Relaxed structures: Fd-3m Si(110) on Cc Cu2SnS3(010)

2 cells of Si(110) on 1 of Cu2SnS3(010), with [1-12] along [100]; the film is strained by −0.2% and −0.7% in the plane and +0.4% along its normal. The learned potential PET-MAD placed the film on the substrate, for up to three pairs of terminations. DFT then relaxed up to 6 Å on each side of the interface, with the rest of the substrate held and the rest of the film rigid, and the same atoms of each slab alone.

The interface (Cu16H4S24Si48Sn8), relaxed in r2SCAN+rVV10:
100
Lattice="6.6126 0 0 2.2248 6.2501 0 0 0 60.48" pbc="T T F"
S 4.476 5.657 7.519
S 6.773 2.388 7.575
Sn 4.722 3.401 8.196
Cu 0.351 0.284 8.251
Cu 7.722 3.141 9.521
S 7.672 5.451 9.49
Cu 5.477 6.211 9.514
S 3.245 2.287 9.719
S 6.593 2.453 11.443
Sn 2.301 6.194 11.4
Cu 4.387 3.19 11.497
S 4.591 5.476 11.507
Cu 3.283 0.071 13.403
S 3.483 2.352 13.441
Sn 1.195 3.088 13.538
S 7.705 5.59 13.502
S 4.395 5.463 15.205
Cu 0.053 0.058 15.349
Cu 4.472 3.183 15.32
S 6.589 2.338 15.464
Sn 5.614 6.213 17.132
S 3.286 2.465 17.167
S 7.902 5.477 17.228
Cu 7.702 3.196 17.266
Cu 6.589 0.071 19.136
S 6.789 2.352 19.174
S 4.399 5.59 19.235
Sn 4.502 3.088 19.27
S 7.702 5.463 20.938
Cu 3.36 0.058 21.082
Cu 1.166 3.183 21.053
S 3.283 2.338 21.197
S 6.592 2.465 22.9
Sn 2.308 6.213 22.864
Cu 4.396 3.196 22.999
S 4.595 5.477 22.961
Cu 3.309 0.082 24.851
S 3.498 2.355 24.917
Sn 1.208 3.078 24.986
S 7.707 5.583 24.978
S 4.405 5.472 26.642
Cu 0.062 0.067 26.835
Cu 4.455 3.193 26.823
S 6.58 2.351 26.904
S 3.276 2.441 28.665
S 7.776 5.433 28.661
Sn 5.367 6.175 28.712
Cu 7.646 3.093 28.768
Si 6.453 2.253 30.49
Si 4.219 2.907 30.63
Si 8.538 6.175 30.625
Si 4.074 5.247 30.739
Si 2.986 2.164 32.509
Si 7.379 2.911 32.528
Si 7.426 5.256 32.505
Si 5.233 6.071 32.593
Si 4.104 2.926 34.448
Si 8.514 6.062 34.446
Si 6.316 2.157 34.469
Si 4.107 5.271 34.484
Si 3.005 2.155 36.389
Si 7.41 2.934 36.389
Si 7.424 5.28 36.389
Si 5.216 6.059 36.389
Si 6.311 2.155 38.317
Si 4.104 2.934 38.316
Si 4.118 5.28 38.317
Si 8.523 6.059 38.316
Si 3.005 2.155 40.244
Si 7.41 2.934 40.243
Si 7.424 5.28 40.244
Si 5.216 6.059 40.243
Si 6.311 2.155 42.171
Si 4.104 2.934 42.17
Si 4.118 5.28 42.171
Si 8.523 6.059 42.17
Si 3.005 2.155 44.098
Si 7.41 2.934 44.098
Si 7.424 5.28 44.098
Si 5.216 6.059 44.098
Si 6.311 2.155 46.025
Si 4.104 2.934 46.025
Si 4.118 5.28 46.025
Si 8.523 6.059 46.025
Si 3.009 2.153 47.947
Si 7.417 2.933 47.943
Si 7.427 5.278 47.947
Si 5.223 6.058 47.943
Si 6.319 2.151 49.865
Si 4.112 2.932 49.864
Si 4.125 5.276 49.865
Si 8.531 6.057 49.864
Si 3.004 2.148 51.774
Si 7.424 2.94 51.773
Si 7.423 5.273 51.774
Si 5.231 6.066 51.773
H 6.705 2.443 52.985
H 3.72 2.649 52.987
H 4.511 5.568 52.985
H 8.139 5.774 52.987

The strained slab of Fd-3m Si(110) alone (H4Si48), relaxed in r2SCAN+rVV10:
52
Lattice="6.6126 0 0 2.2248 6.2501 0 0 0 35.84" pbc="T T F"
Si 3.955 2.847 6.623
Si 8.374 5.972 6.623
Si 5.961 1.925 7.339
Si 3.768 5.05 7.339
Si 3.027 2.169 8.706
Si 7.445 5.295 8.706
Si 7.436 2.955 8.784
Si 5.242 6.08 8.784
Si 6.296 2.148 10.699
Si 4.083 2.925 10.678
Si 4.102 5.273 10.699
Si 8.502 6.05 10.678
Si 2.998 2.155 12.623
Si 7.403 2.934 12.623
Si 7.417 5.28 12.623
Si 5.209 6.059 12.623
Si 6.304 2.155 14.55
Si 4.096 2.934 14.55
Si 4.11 5.28 14.55
Si 8.515 6.059 14.55
Si 2.998 2.155 16.477
Si 7.403 2.934 16.477
Si 7.417 5.28 16.477
Si 5.209 6.059 16.477
Si 6.304 2.155 18.404
Si 4.096 2.934 18.404
Si 4.11 5.28 18.404
Si 8.515 6.059 18.404
Si 2.998 2.155 20.331
Si 7.403 2.934 20.331
Si 7.417 5.28 20.331
Si 5.209 6.059 20.331
Si 6.304 2.155 22.258
Si 4.096 2.934 22.258
Si 4.11 5.28 22.258
Si 8.515 6.059 22.258
Si 3.001 2.153 24.18
Si 7.41 2.933 24.177
Si 7.42 5.278 24.18
Si 5.216 6.058 24.177
Si 6.312 2.151 26.099
Si 4.105 2.932 26.097
Si 4.118 5.276 26.099
Si 8.524 6.057 26.097
Si 2.997 2.148 28.007
Si 7.417 2.94 28.006
Si 7.415 5.273 28.007
Si 5.223 6.065 28.006
H 6.697 2.442 29.218
H 3.713 2.649 29.22
H 4.504 5.567 29.218
H 8.132 5.774 29.22

The interface (Cu16H4S24Si48Sn8), relaxed in r2SCAN+rVV10:
100
Lattice="6.6126 0 0 2.2248 6.2501 0 0 0 60.48" pbc="T T F"
S 7.853 5.85 6.737
Cu 5.997 5.852 7.723
Sn 6.596 0.063 8.817
S 6.681 2.545 8.97
S 4.474 5.455 9.136
Cu 4.704 3.302 9.625
S 7.761 5.602 11.033
Cu 5.567 6.237 10.99
S 3.438 2.267 11.077
Sn 1.182 3.097 11.096
S 4.395 5.463 12.778
Cu 0.053 0.058 12.922
Cu 4.472 3.183 12.892
S 6.589 2.338 13.036
S 3.286 2.465 14.739
Sn 5.614 6.213 14.704
Cu 7.702 3.196 14.838
S 7.902 5.477 14.8
Cu 6.589 0.071 16.708
S 6.789 2.352 16.746
Sn 4.502 3.088 16.843
S 4.399 5.59 16.808
S 7.702 5.463 18.511
Cu 1.166 3.183 18.625
Cu 3.36 0.058 18.654
S 3.283 2.338 18.769
Sn 2.308 6.213 20.437
S 6.592 2.465 20.472
S 4.595 5.477 20.533
Cu 4.396 3.196 20.571
Cu 3.283 0.071 22.441
S 3.483 2.352 22.479
S 7.705 5.59 22.54
Sn 1.195 3.088 22.576
S 4.395 5.463 24.243
Cu 0.053 0.058 24.387
Cu 4.472 3.183 24.358
S 6.55 2.314 24.501
S 3.194 2.408 26.096
Cu 7.636 3.18 26.328
S 7.857 5.452 26.261
Sn 5.364 5.989 26.482
Cu 2.467 6.104 28.042
S 6.568 2.178 28.122
Sn 4.236 2.911 28.23
S 4.145 5.128 29.305
S 2.735 1.741 29.791
Cu 7.337 3.106 30.033
Si 7.948 5.182 31.16
Si 6.003 1.384 31.323
Si 3.58 4.626 31.431
Si 3.874 2.314 31.53
Si 7.046 2.259 33.26
Si 7.046 4.628 33.262
Si 4.851 5.421 33.252
Si 2.645 1.5 33.356
Si 5.96 1.476 35.215
Si 3.765 2.289 35.242
Si 3.747 4.633 35.195
Si 8.138 5.383 35.201
Si 2.643 1.494 37.142
Si 7.048 2.273 37.141
Si 7.061 4.619 37.142
Si 4.854 5.398 37.141
Si 5.949 1.494 39.069
Si 3.741 2.273 39.068
Si 3.755 4.619 39.069
Si 8.16 5.398 39.068
Si 2.643 1.494 40.996
Si 7.048 2.273 40.995
Si 7.061 4.619 40.996
Si 4.854 5.398 40.995
Si 5.949 1.494 42.923
Si 3.741 2.273 42.923
Si 3.755 4.619 42.923
Si 8.16 5.398 42.923
Si 2.643 1.494 44.85
Si 7.048 2.273 44.85
Si 7.061 4.619 44.85
Si 4.854 5.398 44.85
Si 5.949 1.494 46.777
Si 3.741 2.273 46.777
Si 3.755 4.619 46.777
Si 8.16 5.398 46.777
Si 2.646 1.492 48.699
Si 7.055 2.272 48.696
Si 7.065 4.617 48.699
Si 4.861 5.397 48.696
Si 5.957 1.49 50.617
Si 3.75 2.271 50.616
Si 3.763 4.615 50.617
Si 8.168 5.396 50.616
Si 2.641 1.487 52.526
Si 7.062 2.279 52.525
Si 7.06 4.612 52.526
Si 4.868 5.404 52.525
H 6.342 1.782 53.737
H 3.358 1.988 53.739
H 4.148 4.907 53.737
H 7.776 5.113 53.739
